Relaxed structures from a DFT study of N on O's site next to S on O's site in HfO2 (P21/c); on the O site with 3 Hf at 2.04 to 2.14 Å and the O site with 4 Hf at 2.14 to 2.25 Å

They can include metastable forms, forms that only their symmetry keeps from distorting, and reference structures, such as a clean host or a free molecule. Many lattices were held, and may come from another functional. Learned potentials proposed many of the starting structures, and made any amorphous part.

A supercell with the defect (48 Hf, 1 N, 94 O and 1 S atoms, charge -1), relaxed in r2SCAN:
144
Lattice="-4.2489 10.3633 -5.2169 4.2489 10.3633 5.2169 11.0918 -5.1816 -5.2374" pbc="T T T"
Hf 7.753 5.438 -8.978
O 6.145 6.516 -7.935
O 6.664 3.859 -7.749
O 6.67 9.036 -7.715
O 8.437 0.881 -7.048
O 3.37 6.012 -7.023
O 8.447 5.993 -7.013
O 8.476 11.239 -7.01
Hf 5.096 4.944 -6.745
Hf 5.091 10.144 -6.74
Hf 7.283 2.4 -6.327
Hf 2.22 7.502 -6.303
Hf 7.308 7.545 -6.332
O 9.035 3.444 -6.072
O -1.018 8.391 -6.121
O 9.038 8.622 -6.074
O 9.013 -1.707 -6.041
O 3.911 3.437 -6.032
O 3.936 8.608 -6.037
O 5.736 1.268 -5.37
O 10.834 1.293 -5.356
O 10.859 11.626 -5.361
O 10.751 -3.867 -5.32
O 0.659 6.388 -5.315
O 5.736 6.425 -5.333
O 10.834 6.436 -5.347
O 0.641 11.605 -5.26
O 5.749 11.62 -5.332
O 6.23 3.916 -5.114
O 1.198 9.09 -5.113
O 6.237 9.104 -5.107
O 8.057 1.737 -4.44
O 2.959 6.883 -4.401
O 8.04 6.917 -4.421
O 2.951 12.076 -4.41
O 8.05 12.098 -4.42
Hf 9.766 2.817 -4.156
Hf -0.455 7.98 -4.167
Hf 9.762 7.987 -4.155
O -2.354 12.349 -4.177
Hf 9.775 13.186 -4.162
Hf 9.726 -2.371 -4.101
Hf 4.67 2.761 -4.088
Hf 4.668 7.989 -4.135
Hf -0.498 13.172 -4.108
Hf 4.651 13.159 -4.149
Hf 6.862 0.253 -3.708
Hf 11.98 0.252 -3.683
Hf 1.762 5.392 -3.689
Hf 6.861 5.396 -3.708
Hf 11.983 5.402 -3.706
Hf 1.764 10.588 -3.683
Hf 6.876 10.585 -3.706
Hf 11.956 10.59 -3.734
Hf 6.863 15.747 -3.706
O -1.603 9.548 -3.489
O 8.602 -0.847 -3.41
O 3.463 4.29 -3.395
O 8.596 4.331 -3.448
O 3.491 9.496 -3.425
O 8.599 9.505 -3.441
O 3.479 14.667 -3.433
O 8.591 14.677 -3.432
O 10.396 11.708 -2.751
N 5.316 1.312 -2.692
O 10.421 1.358 -2.728
O 0.177 6.535 -2.726
O 5.294 6.52 -2.72
O 10.414 6.53 -2.735
O 0.17 11.7 -2.702
O 5.303 11.691 -2.727
O 5.287 16.837 -2.725
O 5.897 -1.438 -2.551
O 0.627 3.915 -2.488
O 5.8 3.894 -2.496
O 10.905 3.862 -2.515
O 0.68 9.037 -2.511
O 5.801 9.026 -2.503
O 10.906 9.036 -2.524
O 0.665 14.189 -2.508
O 5.792 14.192 -2.499
O 7.663 0.876 -1.786
O 2.486 6.051 -1.788
O 7.616 6.054 -1.816
O 12.731 6.057 -1.81
O 2.495 11.227 -1.796
O 7.605 11.215 -1.793
O 2.46 16.325 -1.786
Hf 4.483 -0.259 -1.541
Hf -0.956 5.029 -1.525
Hf 4.213 4.958 -1.523
Hf 9.328 4.964 -1.538
Hf 4.226 10.147 -1.534
Hf 9.338 10.147 -1.534
Hf -0.899 10.152 -1.534
Hf -0.885 15.344 -1.528
Hf 4.222 15.31 -1.529
S 2.237 0.486 -1.253
Hf 6.413 2.36 -1.111
Hf 11.554 2.396 -1.093
Hf 6.438 7.549 -1.096
Hf 1.313 7.576 -1.098
Hf 11.548 7.565 -1.102
Hf 1.311 12.735 -1.087
Hf 6.442 12.733 -1.074
Hf 1.376 17.915 -1.108
Hf 1.168 2.589 -0.998
O 2.998 3.457 -0.797
O 8.169 3.458 -0.831
O 13.271 3.485 -0.838
O 3.048 8.639 -0.82
O 8.159 8.629 -0.823
O 3.049 13.794 -0.825
O 4.86 6.438 -0.119
O 9.975 6.433 -0.128
O 4.856 11.604 -0.119
O 5.327 3.922 0.098
O 10.477 3.927 0.099
O 0.243 9.124 0.105
O 5.363 9.096 0.096
O 10.46 9.119 0.081
O 0.242 14.292 0.102
O 5.356 14.264 0.122
O 0.229 19.469 0.1
O 0.165 4.011 0.151
O 2.031 6.948 0.822
O 7.173 6.897 0.81
O 12.254 6.928 0.818
O 2.046 12.105 0.812
O 2.048 17.301 0.83
O 7.152 12.075 0.854
Hf 3.776 7.973 1.08
Hf 8.907 7.976 1.073
Hf 3.771 13.177 1.082
Hf 5.998 5.375 1.509
Hf 6.001 10.53 1.49
O 2.654 4.42 1.776
O 2.62 9.524 1.787
O 7.761 9.501 1.791
O 2.593 14.703 1.784
O 4.445 6.492 2.486
O 4.422 11.747 2.478
O 4.875 8.952 2.664
Hf 3.391 10.173 3.687
